Relaxed structures from a DFT study of an O vacancy near the interface of amorphous SiO2 on amorphous InGaZnO4 (model 2)

They can include metastable forms and reference structures, such as a clean host or a free molecule. Learned potentials proposed many of the starting structures, and made any amorphous part.

A periodic cell (Ga20In20O149Si35Zn20, charge +1, net moment 1 μB), relaxed in HSE06:
244
Lattice="11 0 0 0 11 0 0 0 26.7144" pbc="T T T"
O 1.361 6.979 0.013
In 10.987 8.936 0.074
O 3.498 9.066 0.148
Zn 8.96 0.984 0.246
O 6.963 1.425 0.211
Zn 10.526 3.353 0.513
O 7.27 3.974 0.555
O 6.716 6.922 0.726
O 6.84 9.485 0.923
O 9.738 10.372 1.014
Zn 5.864 0.142 1.054
Ga 2.474 10.535 1.128
O 9.713 7.4 1.188
Zn 2.795 7.626 1.31
Zn 0.213 6.186 1.582
O 9.387 2.316 1.74
Zn 2.173 2.625 1.657
O 4.166 0.021 1.817
O 4.01 6.241 1.755
O 1.401 9.126 1.795
O 0.724 4.194 1.878
O 1.535 0.875 2.13
In 8.549 9.124 2.28
Zn 10.483 0.739 2.503
In 7.831 3.41 2.636
In 5.789 6.677 2.594
O 3.268 3.354 2.994
O 1.466 6.777 2.968
In 2.94 5.343 3.345
O 6.497 2.032 3.376
O 7.502 7.678 3.458
Ga 4.493 10.263 3.499
O 8.893 10.791 3.522
O 6.825 5.131 3.637
Ga 1.54 8.531 3.663
O 3.463 8.759 3.709
In 0.156 3.701 3.837
O 6.3 10.225 3.76
Zn 4.67 2.423 3.958
Ga 8.497 6.118 4.14
O 0.129 1.722 4.232
O 9.192 4.244 4.211
Zn 1.853 0.837 4.263
Ga 7.276 0.703 4.444
O 4.506 6.342 4.439
O 3.799 0.642 4.503
O 0.869 10.01 4.599
O 9.939 6.97 4.75
O 1.555 4.705 5.118
Zn 6.884 8.776 5.125
Zn 10.016 0.078 5.161
Ga 5.744 5.161 5.34
O 4.51 3.731 5.483
Ga 3.71 7.778 5.485
O 8.603 1.424 5.571
O 1.789 7.803 5.559
O 5.034 9.052 5.964
O 6.718 6.726 6.084
O 8.317 9.643 6.129
O 6.17 0.973 6.237
Ga 2.764 3.655 6.166
In 0.24 6.39 6.218
O 2.373 1.843 6.299
In 9.064 3.255 6.405
O 7.048 4.211 6.381
In 4.278 0.132 6.531
Ga 1.085 9.515 6.465
O 10.994 0.017 6.893
O 3.991 6.71 7.034
O 9.534 5.25 7.121
Zn 7.872 0.392 7.296
Zn 6.217 2.679 7.313
Ga 7.745 5.779 7.339
O 2.695 9.908 7.259
Ga 0.9 1.508 7.424
O 10.911 3.044 7.391
Zn 5.596 7.765 7.479
O 10.887 8.371 7.485
Ga 9.054 8.845 7.592
O 2.852 4.162 7.908
O 8.086 2.267 8.124
O 1.06 6.103 8.204
O 8.225 7.384 8.321
Ga 2.978 6.006 8.381
O 4.418 0.636 8.595
Zn 10.991 4.503 8.695
O 8.373 10.114 8.801
Zn 3.334 2.542 8.893
O 5.42 3.076 9.011
O 5.439 8.762 9.04
O 1.661 1.476 9.095
O 7.175 5.263 9.065
In 3.561 9.718 9.173
Ga 0.654 7.851 9.264
O 2.567 7.762 9.537
Ga 8.605 2.694 9.829
O 4.177 5.79 9.818
Ga 8.697 6.19 9.828
Ga 5.645 4.662 9.932
O 9.478 4.39 10.148
O 0.486 9.59 10.076
Zn 9.805 10.572 10.066
O 9.966 1.509 10.176
O 10.303 7.093 10.234
In 7.009 8.967 10.333
In 5.275 1.362 10.43
Ga 0.691 1.988 10.544
O 3.715 2.676 10.857
O 1.037 3.804 10.86
O 7.353 2.154 11.103
O 3.477 10.573 11.055
Ga 3.696 7.081 11.157
O 7.859 7.138 11.181
O 6.082 10.652 11.3
O 8.695 9.737 11.549
Ga 2.729 3.911 11.691
O 5.935 4.76 11.749
In 1.566 10.118 11.76
Zn 10.57 4.669 11.938
O 5.295 7.882 11.875
O 0.927 1.108 12.122
O 2.997 5.677 12.252
In 9.639 7.953 12.262
O 2.698 8.262 12.276
In 7.597 0.398 12.467
Zn 6.926 3.397 12.682
O 10.77 6.318 12.828
In 6.679 6.425 12.785
In 4.375 9.646 12.759
Zn 1.448 7.063 13.197
O 0.307 9.053 13.31
O 6.186 1.84 13.49
O 2.589 3.429 13.457
O 10.337 3.453 13.619
O 8.079 4.723 13.566
O 8.155 7.573 13.839
O 2.439 10.475 13.801
O 8.955 0.665 13.875
In 0.952 2.111 13.91
O 5.595 10.484 14.162
In 3.458 5.091 14.284
O 5.271 6.228 14.416
Si 1.135 9.851 14.493
Si 9.175 4.077 14.598
Si 5.612 0.988 14.754
O 0.162 0.063 14.998
O 2.171 6.518 15.084
O 4.163 1.542 15.229
Si 9.524 10.943 15.164
O 8.322 2.994 15.45
Si 8.165 8.081 15.375
O 9.01 9.441 15.368
O 4.029 8.24 15.626
O 1.65 2.457 15.746
Si 5.299 7.24 15.717
O 9.866 4.989 15.767
O 6.598 8.154 15.803
O 1.441 8.921 15.768
O 6.599 1.125 16.041
Si 3.176 2.415 16.139
Si 2.526 7.774 16.064
O 3.88 3.99 16.157
O 9.18 0.742 16.514
Si 7.986 1.82 16.499
O 8.821 7.176 16.518
O 5.093 6.222 16.958
Si 9.409 5.802 17.095
Si 4.668 4.741 17.425
O 2.557 7.507 17.638
O 3.196 1.957 17.673
O 5.948 3.894 17.82
O 7.959 2.373 18.011
O 8.291 5.01 17.951
O 10.575 6.177 18.151
O 0.788 0.769 18.407
Si 7.407 3.791 18.514
O 3.673 4.811 18.666
Si 2.051 1.763 18.785
Si 2.599 7.901 19.204
O 9.909 9.768 19.248
O 1.417 3.165 19.275
O 3.014 9.436 19.464
Si 10.894 0.043 19.559
Si 10.874 6.539 19.706
O 1.158 7.506 19.791
O 2.931 1.07 19.956
O 3.678 7.027 20.01
O 7.33 3.802 20.12
Si 3.809 5.437 20.159
O 9.954 1.128 20.335
O 9.714 7.423 20.43
O 0.126 5.133 20.491
Si 2.595 10.599 20.516
Si 9.319 8.985 20.584
O 0.997 10.514 20.635
Si 1.264 3.987 20.656
O 5.246 5.202 20.781
O 7.729 9.043 20.95
O 2.649 4.744 21.032
Si 6.498 4.403 21.366
Si 9.408 0.583 21.764
O 0.991 2.888 21.811
O 9.843 9.977 21.816
O 7.787 0.529 21.865
O 3.254 10.494 21.958
O 7.395 5.437 22.187
Si 7.28 10.003 22.206
O 5.914 3.217 22.293
O 5.697 9.826 22.346
O 10.039 1.505 22.925
Si 4.443 10.576 23.016
Si 0.455 2.25 23.177
O 8.8 7.405 23.332
O 4.956 1.048 23.427
O 9.658 5.016 23.391
Si 8.274 5.872 23.456
Si 5.362 2.583 23.645
O 7.91 9.756 23.698
O 1.376 1.198 24.02
O 3.987 3.281 24.211
O 0.433 3.436 24.267
O 3.864 9.874 24.344
O 0.977 5.961 24.355
Si 8.884 8.646 24.359
Si 10.785 4.874 24.502
O 6.496 2.802 24.797
O 7.538 5.626 24.843
O 3.207 7.324 24.882
O 10.341 9.055 24.86
Si 3.983 8.664 25.383
Si 2.112 6.286 25.452
O 5.567 8.356 25.478
Si 1.187 1.213 25.637
Si 3.497 3.442 25.732
O 8.14 8.186 25.762
O 2.827 4.892 25.94
O 10.208 4.894 26.048
O 10.738 1.704 26.177
O 1.526 10.765 26.25
O 2.351 2.331 26.257
Si 6.395 2.89 26.413
Si 6.736 8.283 26.548
O 4.779 3.118 26.706
In 8.38 5.852 26.68

A periodic cell (Ga20In20O150Si35Zn20), relaxed in r2SCAN:
245
Lattice="11 0 0 0 11 0 0 0 26.7144" pbc="T T T"
O 6.881 1.349 0.123
O 1.224 6.992 0.13
Zn 8.881 1.12 0.214
O 3.601 9.084 0.246
In 0.025 9.099 0.273
Zn 10.597 3.371 0.551
O 7.154 3.851 0.566
O 6.621 6.854 0.804
Zn 5.775 0.064 0.915
O 6.786 9.451 0.905
O 9.629 10.553 0.985
Ga 2.545 10.525 1.138
Zn 0.068 6.08 1.557
Zn 2.796 7.694 1.609
O 9.373 2.404 1.731
Zn 2.257 2.573 1.685
O 3.942 6.151 1.705
O 4.178 0.152 1.834
O 0.858 4.073 1.903
O 9.138 5.506 1.909
O 1.505 9.176 1.884
O 10.121 8.109 2.025
O 1.491 0.861 2.058
In 8.411 9.401 2.38
Zn 10.443 0.833 2.463
In 7.902 3.571 2.686
In 5.619 6.88 2.695
O 1.364 6.681 2.93
O 3.275 3.251 3.107
In 2.875 5.263 3.267
O 4.089 8.472 3.352
Ga 4.626 10.207 3.448
O 8.91 0.04 3.545
O 6.543 2.187 3.456
O 7.508 7.783 3.454
Ga 0.44 8.241 3.469
O 6.875 5.255 3.602
Ga 8.71 6.252 3.642
O 6.434 10.332 3.728
In 0.212 3.624 3.868
Zn 1.809 0.544 4.034
Zn 4.697 2.37 4.02
O 0.236 1.643 4.282
O 9.304 4.272 4.319
O 3.719 0.489 4.445
Ga 7.321 0.839 4.483
O 4.434 6.168 4.464
O 10.14 7.092 4.548
O 0.622 9.84 4.504
Zn 6.886 8.784 5.133
Zn 10.022 0.123 5.188
O 1.598 4.674 5.154
Ga 5.846 5.168 5.268
Ga 3.692 7.73 5.337
O 1.819 7.79 5.534
O 4.632 3.661 5.615
O 8.646 1.497 5.672
O 4.965 9.084 5.855
O 6.656 6.827 6.098
O 8.334 9.681 6.087
O 6.159 1.014 6.204
Ga 2.853 3.673 6.188
In 0.265 6.38 6.198
In 9.114 3.376 6.443
O 7.107 4.29 6.363
Ga 1.103 9.435 6.361
In 4.242 0.162 6.496
O 2.575 1.853 6.471
O 0.058 10.984 6.855
O 3.978 6.745 6.986
O 9.552 5.393 7.053
Zn 6.175 2.774 7.214
O 2.654 9.944 7.241
Zn 7.875 0.497 7.312
Ga 7.762 5.906 7.282
Ga 0.967 1.459 7.375
O 0.002 3.042 7.376
Zn 5.541 7.829 7.414
O 10.875 8.361 7.448
Ga 9.061 8.904 7.563
O 2.742 4.196 7.974
O 8.065 2.362 8.137
O 1.104 6.164 8.206
Ga 3.018 6.114 8.367
O 8.23 7.471 8.366
O 4.455 0.626 8.588
Zn 0.707 4.296 8.669
Zn 3.372 2.471 8.818
O 8.37 10.19 8.766
O 5.391 3.109 8.947
O 7.198 5.298 8.997
O 5.419 8.77 9.006
O 1.661 1.45 9.092
In 3.539 9.741 9.141
Ga 0.639 7.849 9.228
O 2.579 7.791 9.554
Ga 8.585 2.739 9.843
O 4.206 5.816 9.791
Ga 8.741 6.138 9.811
Ga 5.679 4.687 9.865
O 0.472 9.592 10.041
Zn 9.803 10.59 10.042
O 9.933 1.52 10.175
O 10.335 7.068 10.248
In 7.045 8.931 10.249
In 5.308 1.362 10.404
O 9.327 4.385 10.365
Ga 0.665 1.969 10.514
O 1.037 3.828 10.716
O 3.695 2.633 10.815
O 3.466 10.586 11.042
O 7.318 2.111 11.094
Ga 3.708 7.092 11.137
O 7.876 7.118 11.155
O 6.07 10.6 11.289
O 8.71 9.729 11.516
Ga 2.736 3.905 11.612
O 5.93 4.734 11.702
In 1.561 10.107 11.733
Zn 10.51 4.668 11.916
O 5.307 7.864 11.861
O 0.899 1.104 12.096
O 2.984 5.668 12.202
In 9.655 7.931 12.226
O 2.707 8.256 12.29
In 7.59 0.359 12.452
Zn 6.933 3.383 12.643
In 6.692 6.401 12.745
In 4.407 9.653 12.717
O 10.775 6.284 12.863
Zn 1.459 7.029 13.146
O 0.291 9.061 13.28
O 2.55 3.408 13.382
O 6.173 1.851 13.494
O 10.33 3.452 13.621
O 8.056 4.717 13.569
O 8.169 7.552 13.821
O 2.429 10.495 13.79
O 8.955 0.683 13.861
In 0.933 2.084 13.893
In 3.45 5.047 14.234
O 5.616 10.475 14.162
O 5.264 6.19 14.383
Si 1.129 9.843 14.468
Si 9.164 4.077 14.594
Si 5.608 0.986 14.75
O 0.157 0.052 14.998
O 2.163 6.471 15.064
Si 9.515 10.945 15.149
O 4.145 1.509 15.236
Si 8.159 8.071 15.35
O 8.983 9.447 15.349
O 8.309 2.993 15.451
O 4.018 8.21 15.605
O 1.632 2.459 15.732
Si 5.289 7.207 15.68
O 1.428 8.89 15.733
O 9.843 4.987 15.781
O 6.586 8.127 15.769
Si 2.51 7.739 16.029
O 6.586 1.125 16.05
Si 3.154 2.385 16.143
O 3.864 3.958 16.148
O 9.176 0.738 16.507
Si 7.98 1.817 16.497
O 8.818 7.192 16.52
O 5.096 6.193 16.935
Si 9.37 5.804 17.103
Si 4.647 4.719 17.409
O 2.527 7.483 17.613
O 3.152 1.913 17.678
O 5.905 3.849 17.842
O 8.222 5.021 17.937
O 7.961 2.371 18.014
O 10.513 6.161 18.196
O 0.743 0.745 18.476
Si 7.378 3.779 18.518
O 3.637 4.811 18.643
Si 2.027 1.733 18.817
Si 2.564 7.895 19.175
O 1.411 3.15 19.291
O 2.966 9.437 19.43
O 9.878 9.736 19.368
Si 10.867 0.02 19.648
Si 10.85 6.523 19.745
O 1.126 7.506 19.779
O 2.915 1.048 19.995
O 3.647 7.031 19.99
O 7.319 3.782 20.128
Si 3.801 5.441 20.135
O 9.925 1.096 20.438
O 0.135 5.119 20.525
O 9.716 7.391 20.534
Si 2.588 10.564 20.543
Si 1.274 3.971 20.678
O 5.262 5.238 20.72
Si 9.326 8.953 20.725
O 0.992 10.493 20.706
O 2.668 4.728 21.034
O 7.745 8.995 21.137
Si 6.48 4.419 21.359
O 1.005 2.864 21.826
Si 9.418 0.562 21.893
O 9.871 9.956 21.948
O 3.286 10.379 21.96
O 7.803 0.482 22.061
O 7.398 5.452 22.169
O 5.834 3.263 22.287
Si 7.306 9.949 22.407
O 5.72 9.802 22.519
O 10.049 1.536 23.01
Si 4.415 10.554 23.081
Si 0.481 2.271 23.224
O 4.833 1.082 23.385
O 9.617 4.933 23.425
Si 8.249 5.821 23.486
O 8.84 7.341 23.462
Si 5.256 2.614 23.63
O 7.933 9.666 23.895
O 1.392 1.194 24.043
O 3.893 3.331 24.206
O 0.506 3.488 24.279
O 0.897 6.03 24.425
O 3.855 9.877 24.43
Si 10.761 4.883 24.542
Si 8.927 8.549 24.54
O 6.393 2.79 24.781
O 7.423 5.538 24.817
O 3.13 7.353 25.007
O 10.367 8.994 25.038
O 5.59 8.287 25.474
Si 3.998 8.648 25.468
Si 2.005 6.336 25.576
Si 1.165 1.2 25.665
Si 3.401 3.469 25.739
O 8.199 8.001 25.939
O 2.709 4.9 25.984
O 10.142 4.877 26.069
O 10.714 1.732 26.153
O 2.309 2.318 26.273
O 1.527 10.749 26.269
Si 6.279 2.818 26.402
Si 6.717 8.183 26.607
O 4.68 3.092 26.702
In 8.163 5.61 26.711

A periodic cell (Ga40In40O299Si70Zn40, charge +2), relaxed in HSE06:
489
Lattice="11 11 0 -11 11 0 0 0 26.7144" pbc="T T T"
O -6.24 14.234 0.009
In 0.095 20.213 0.031
In -2.712 5.653 0.05
In -0.029 9.022 0.085
O 3.574 9.076 0.118
O 6.911 12.338 0.1
O -7.579 9.059 0.193
Zn -2.099 12.066 0.231
O -4.094 12.451 0.236
Zn 8.979 12.03 0.25
Zn -0.42 14.319 0.449
O -3.824 3.852 0.544
O -3.718 14.964 0.541
Zn -0.383 3.476 0.661
O 6.693 6.838 0.69
Zn 5.675 11.066 0.703
O -4.233 6.923 0.761
O 6.668 9.428 0.841
O -4.142 9.502 0.951
O 9.561 10.294 1.021
O -1.253 10.559 1.028
Ga 2.496 10.553 1.108
Zn -5.121 11.15 1.144
Zn 2.685 7.596 1.226
Ga -8.52 10.499 1.232
Zn 0.412 16.987 1.323
O -1.209 7.869 1.394
O -1.469 17.468 1.501
Zn 2.829 18.668 1.476
Zn 2.29 13.608 1.618
O -1.594 2.303 1.729
O 3.961 6.262 1.681
O -1.615 13.418 1.724
O 4.08 17.22 1.708
Zn 2.236 2.573 1.774
O 1.458 9.192 1.804
O 4.178 11.067 1.789
O 0.857 15.075 1.768
O 1.243 20.119 1.825
O -6.836 11.018 1.863
O 0.885 4.059 2.055
O -1.971 5.302 2.052
O 1.582 11.908 2.127
O -9.474 11.835 2.185
Zn -0.253 6.502 2.305
In -2.463 9.252 2.324
In 8.109 9.529 2.407
Zn -0.485 11.807 2.439
In 5.758 6.572 2.536
Zn -0.5 0.823 2.563
In -3.114 3.425 2.624
In -5.181 6.7 2.612
In -3.199 14.454 2.65
O 1.543 17.683 2.816
O 1.519 6.858 2.935
O -7.603 14.337 3.038
O 3.324 14.317 3.029
In 2.884 5.307 3.217
In 3.025 16.307 3.289
Ga -1.851 17.513 3.339
O 7.613 7.672 3.351
O -4.448 12.985 3.371
O -3.47 7.662 3.492
Ga -6.483 10.199 3.538
Ga 4.566 10.298 3.455
O 6.554 13.085 3.475
O -4.467 15.919 3.464
Ga 1.629 8.628 3.631
O -7.532 8.702 3.574
O -2.083 10.87 3.581
O 8.894 11.012 3.56
O -4.215 5.094 3.668
O 3.534 8.805 3.707
O -4.655 10.22 3.733
O 6.397 10.208 3.734
In 0.149 14.761 3.728
O -1.707 15.664 3.694
Ga 1.09 19.321 3.717
Ga -2.465 5.971 3.815
In 0.138 3.677 3.946
Zn -6.242 13.411 4.003
Zn 4.734 13.451 4.028
Zn 1.904 11.91 4.234
O 0.144 12.806 4.186
O 0.18 1.691 4.317
Zn -9.119 11.765 4.282
O -0.571 18.374 4.341
O -1.839 4.04 4.387
O 4.46 6.31 4.398
O -0.872 6.659 4.4
O 4.52 17.33 4.416
O -7.179 11.612 4.517
O 3.874 11.648 4.505
Ga -3.678 11.697 4.474
O 0.931 10.095 4.587
Ga 7.306 11.776 4.555
O 0.83 20.99 4.622
O 1.591 4.713 5.131
Zn -4.1 8.737 5.111
Zn -0.912 11.223 5.136
O 1.525 15.726 5.082
Zn 6.908 8.637 5.181
Zn 10.059 11.101 5.214
Ga -5.203 16.13 5.209
Ga -7.308 7.806 5.348
Ga 3.721 7.758 5.427
Ga 5.765 16.196 5.357
O 1.777 7.855 5.518
O 1.802 18.791 5.511
O -2.349 12.528 5.591
O -6.394 14.675 5.606
O 4.504 14.766 5.558
O 8.638 12.38 5.739
O 5.045 9.049 5.946
O -6 9.084 5.872
In 0.257 6.402 6.142
O -4.341 6.775 6.144
O 6.602 6.753 6.07
O 8.362 9.582 6.054
O -2.718 9.664 6.134
Ga 2.815 3.677 6.172
O -4.795 11.982 6.22
O 2.336 12.889 6.246
Ga 2.735 14.697 6.153
In 0.268 17.431 6.154
O 6.189 11.979 6.253
O -8.59 12.865 6.337
O -3.869 15.222 6.281
In -1.96 3.295 6.435
O -3.962 4.254 6.424
Ga 1.093 9.541 6.434
In -6.704 11.148 6.53
In 4.329 11.068 6.519
Ga 1.109 20.543 6.471
In -1.91 14.271 6.579
O -1.455 16.343 6.64
O -0.012 11.042 6.882
O 0.026 0.029 6.956
O 3.903 6.761 7.017
O 3.954 17.743 6.956
O -1.451 5.344 7.089
Zn -4.844 13.771 7.201
Ga -3.203 16.842 7.164
Ga -3.252 5.844 7.334
O -8.281 9.908 7.258
O 2.681 9.96 7.268
Zn -3.142 11.434 7.311
Zn 6.205 13.714 7.314
Ga 0.913 1.549 7.429
O -0.105 3.072 7.406
Zn -5.47 7.822 7.428
O -0.133 8.392 7.425
Zn 7.902 11.433 7.369
Ga 0.916 12.508 7.41
O -0.083 19.378 7.444
Zn 5.529 7.719 7.492
O -0.061 14.071 7.505
Ga -1.959 8.892 7.594
Ga -1.914 19.865 7.554
O 2.817 4.189 7.923
O 2.717 15.188 7.944
O 1.042 6.151 8.176
O -2.946 13.297 8.175
O 8.047 13.32 8.172
O 1.082 17.165 8.174
O -2.634 18.331 8.219
O -2.768 7.43 8.348
Ga 2.951 6.028 8.376
Ga 3.002 17.132 8.358
O -6.562 11.655 8.587
O 4.442 11.652 8.582
Zn -0.009 4.551 8.665
O 8.377 10.105 8.77
O -2.639 10.155 8.805
Zn 0.713 15.33 8.75
Zn 3.375 13.524 8.866
Zn -7.664 13.564 8.888
O -5.584 14.122 8.946
O -3.796 16.295 8.912
O -5.579 8.784 9.011
O 5.447 8.786 9.011
O 5.377 14.125 8.996
O -3.795 5.278 9.064
O -9.332 12.492 9.104
O 1.681 12.495 9.078
Ga 0.641 7.874 9.229
In 3.559 9.729 9.167
In -7.443 9.759 9.177
Ga 0.639 18.854 9.249
O 2.553 7.783 9.541
O 2.568 18.785 9.538
O 4.217 5.847 9.77
Ga -2.287 6.215 9.826
Ga -5.306 15.716 9.836
O 4.192 16.829 9.782
Ga -2.291 17.158 9.78
Ga -2.386 2.733 9.852
Ga -2.395 13.719 9.877
Ga 5.663 15.707 9.911
O 0.471 9.62 10.045
O -1.498 4.417 10.149
Zn -1.226 10.587 10.096
Zn 9.792 10.586 10.054
O 0.461 20.586 10.068
O -1.042 1.522 10.178
O -0.687 7.121 10.235
O -1.034 12.519 10.182
O -0.692 18.084 10.231
In -4.006 8.968 10.311
O -1.664 15.399 10.308
In 6.977 8.969 10.353
In -5.659 12.412 10.373
In 5.295 12.391 10.425
Ga 0.688 1.995 10.545
Ga 0.692 12.965 10.532
O 1.046 14.827 10.742
O -7.251 13.673 10.844
O 1.054 3.802 10.876
O 3.694 13.653 10.851
O 3.468 10.568 11.048
Ga 3.706 7.085 11.142
O -7.567 10.573 11.055
O -3.667 13.118 11.113
O 7.347 13.175 11.108
O -3.151 18.144 11.115
O -3.144 7.145 11.179
Ga 3.694 18.098 11.151
O -4.956 10.653 11.272
O 6.075 10.675 11.293
O 8.68 9.746 11.533
O -2.337 9.738 11.556
Ga 2.755 3.892 11.682
In 1.559 10.107 11.739
Ga 2.732 14.918 11.66
O -5.008 15.777 11.659
O 5.926 15.771 11.734
In -9.462 10.111 11.757
Zn -0.409 4.675 11.936
O -5.707 7.898 11.861
O 5.305 7.907 11.856
Zn -0.518 15.682 11.915
O 0.905 1.104 12.122
O 0.946 12.119 12.113
O 3.028 5.664 12.229
O 3.008 16.675 12.22
In -1.36 18.947 12.214
In -1.368 7.96 12.258
O 2.704 8.253 12.274
O 2.691 19.258 12.284
In -3.479 11.362 12.51
In 7.591 11.405 12.468
Zn -4.073 14.409 12.645
In -6.639 9.669 12.738
Zn 6.915 14.413 12.684
In -4.311 17.425 12.744
O -0.231 6.326 12.826
In -4.327 6.435 12.775
In 4.361 9.654 12.763
O -0.234 17.315 12.822
Zn 1.455 7.05 13.176
Zn 1.433 18.07 13.198
O 0.299 9.069 13.278
O 0.297 20.056 13.304
O 2.537 14.451 13.422
O 2.598 3.416 13.45
O -4.836 12.891 13.513
O 6.178 12.852 13.486
O -0.665 3.461 13.615
O -2.93 4.728 13.568
O -0.68 14.456 13.604
O -2.938 15.73 13.571
O -2.846 7.568 13.834
O -8.569 10.479 13.8
O 2.437 10.472 13.786
O -2.848 18.582 13.798
In 0.947 2.113 13.903
O -2.06 11.668 13.857
O 8.948 11.667 13.875
In 0.927 13.118 13.906
O -5.373 10.516 14.115
O 5.598 10.494 14.152
In 3.459 5.077 14.275
In 3.441 16.089 14.267
O -5.742 6.226 14.397
O 5.269 6.218 14.379
Si 1.127 9.852 14.471
Si 1.126 20.852 14.489
Si -1.828 4.082 14.594
Si -1.838 15.077 14.592
Si 5.605 11.998 14.747
Si -5.395 12.01 14.758
O -10.849 11.058 15.001
O 0.156 11.067 14.975
O 2.165 6.502 15.063
Si -1.484 10.949 15.145
O 2.171 17.517 15.082
Si 9.513 10.939 15.164
O 4.148 12.543 15.206
O -1.997 9.447 15.346
O -6.853 12.511 15.256
Si -2.844 19.074 15.341
O -2.673 2.992 15.445
Si -2.834 8.082 15.367
O 8.998 9.435 15.357
O -2.685 13.99 15.443
O -6.97 8.241 15.615
O 4.018 8.228 15.596
O 1.638 2.447 15.742
Si -5.705 7.235 15.701
Si 5.29 7.228 15.682
O 1.428 8.908 15.736
O 1.645 13.467 15.732
O -1.14 4.997 15.762
O -4.403 8.147 15.789
O 6.587 8.146 15.762
O -1.138 15.977 15.767
O 1.436 19.917 15.759
Si 2.515 7.763 16.038
O -4.404 12.119 16.043
O 6.583 12.144 16.04
Si 3.168 13.409 16.131
O 3.875 14.983 16.145
Si 2.527 18.778 16.058
O 3.867 3.974 16.155
Si -7.841 13.401 16.152
O -2.164 7.195 16.514
O -1.819 11.742 16.5
O 9.159 11.732 16.515
Si -3.016 12.817 16.494
Si 7.978 12.826 16.499
O -2.202 18.159 16.484
O -5.904 6.213 16.938
O 5.08 6.211 16.924
Si -1.604 5.808 17.089
Si -1.606 16.799 17.085
Si 4.661 4.734 17.413
Si 4.658 15.738 17.415
O 2.538 7.497 17.612
O 2.566 18.527 17.635
O 3.188 12.927 17.657
O -7.829 12.954 17.69
O -5.055 14.888 17.797
O 5.923 14.882 17.839
O -2.751 5.028 17.912
O -3.041 13.37 18.006
O 7.955 13.388 18.009
O -2.716 16.007 17.953
O -0.445 17.195 18.141
O -0.451 6.154 18.168
O -10.227 11.769 18.439
O 0.77 11.757 18.403
Si -3.604 3.805 18.511
Si -3.603 14.785 18.506
O 3.651 15.83 18.644
O 3.678 4.808 18.662
Si 2.04 12.745 18.771
Si -8.96 12.758 18.817
Si 2.575 7.898 19.178
O 1.423 14.162 19.235
Si 2.591 18.914 19.204
O 1.41 3.161 19.307
O -1.114 9.758 19.251
O -1.101 20.763 19.286
O 2.983 9.436 19.426
O -7.991 9.444 19.486
Si -0.128 11.033 19.557
Si 10.885 11.039 19.591
Si -0.144 6.533 19.718
Si -0.131 17.54 19.696
O 1.137 7.505 19.771
O 1.143 18.52 19.772
O 3.659 7.034 19.986
O -8.078 12.065 19.988
O 2.913 12.058 19.953
O 3.657 18.032 20.015
O -3.644 3.848 20.118
O -3.702 14.784 20.11
Si 3.804 16.442 20.142
Si 3.806 5.448 20.151
O -1.069 12.119 20.327
O -1.054 1.115 20.381
O -1.302 7.42 20.441
O 0.125 5.137 20.515
Si 2.574 10.582 20.502
O 0.139 16.128 20.464
O -1.284 18.41 20.45
Si -1.703 8.982 20.593
O 0.978 10.505 20.632
Si -8.414 10.594 20.552
Si 1.272 14.976 20.621
Si -1.675 19.971 20.621
Si 1.265 3.993 20.684
O -10.011 10.506 20.663
O 5.255 16.227 20.738
O -5.75 16.239 20.77
O 2.656 4.751 21.034
O -3.294 9.042 20.961
O 7.738 9.026 20.997
O 2.657 15.725 21.014
Si -4.508 15.424 21.355
Si 6.498 15.437 21.356
O 1.001 2.898 21.848
O -1.175 9.978 21.819
Si -1.61 11.584 21.764
Si 9.427 11.564 21.817
O 0.991 13.857 21.755
O 9.85 9.953 21.863
O 3.243 10.437 21.938
O -3.228 11.528 21.881
O 7.809 11.51 21.946
O -7.78 10.474 22.006
O -3.564 16.464 22.122
O -3.644 5.463 22.227
Si -3.741 10.002 22.22
O 5.888 14.232 22.24
O 5.701 9.839 22.346
Si 7.287 9.983 22.253
O -5.103 14.278 22.321
O -5.328 9.86 22.362
O -0.97 12.525 22.907
O -0.926 1.481 22.971
Si 4.431 10.579 22.991
Si -6.577 10.602 23.05
Si 0.464 13.242 23.134
Si 0.472 2.26 23.219
O -1.317 15.99 23.347
O -1.41 4.954 23.438
O -2.178 7.381 23.385
O -6.103 12.1 23.406
O 4.891 12.077 23.357
Si -2.696 16.851 23.411
O -2.144 18.381 23.372
Si -2.757 5.867 23.509
Si 5.314 13.605 23.584
O -3.121 9.726 23.702
Si -5.682 13.627 23.657
O 7.88 9.695 23.758
O 1.371 12.175 23.973
O -9.6 12.223 24.08
O 3.947 14.324 24.147
O -7.041 14.341 24.237
O 0.503 14.451 24.201
O 0.428 3.443 24.305
O 0.898 5.976 24.327
O 0.993 16.99 24.311
Si -2.113 8.653 24.383
O -7.106 9.921 24.415
O 3.915 9.899 24.353
Si -0.173 15.874 24.448
Si -2.114 19.611 24.41
Si -0.263 4.867 24.54
O 6.442 13.796 24.744
O 3.176 7.348 24.795
O -4.543 13.8 24.812
O -3.477 16.572 24.768
O -3.512 5.63 24.889
O -0.679 9.15 24.859
O 3.224 18.369 24.871
O -0.666 20.079 24.891
Si 3.996 8.638 25.343
Si 2.03 6.372 25.409
O 5.579 8.248 25.391
Si -7.012 8.69 25.441
Si 2.118 17.335 25.42
O -5.439 8.373 25.576
Si 1.169 12.21 25.59
Si 1.209 1.295 25.697
Si 3.45 14.459 25.669
Si 3.463 3.539 25.757
O -2.83 8.193 25.791
O -2.816 19.104 25.831
O 2.75 4.97 25.929
O 2.809 15.921 25.912
O -0.759 15.873 25.989
O -0.833 4.876 26.078
O -0.288 12.71 26.092
O 1.537 10.787 26.24
O 2.315 13.348 26.195
O -0.238 1.751 26.256
O 2.368 2.384 26.308
O -9.465 10.826 26.318
Si 6.328 13.817 26.359
Si -4.651 13.909 26.424
Si 6.707 8.18 26.509
O 1.301 7.154 26.615
Si -4.216 8.282 26.59
O 4.712 14.056 26.645
In -2.665 16.722 26.608
O 1.348 18.046 26.674
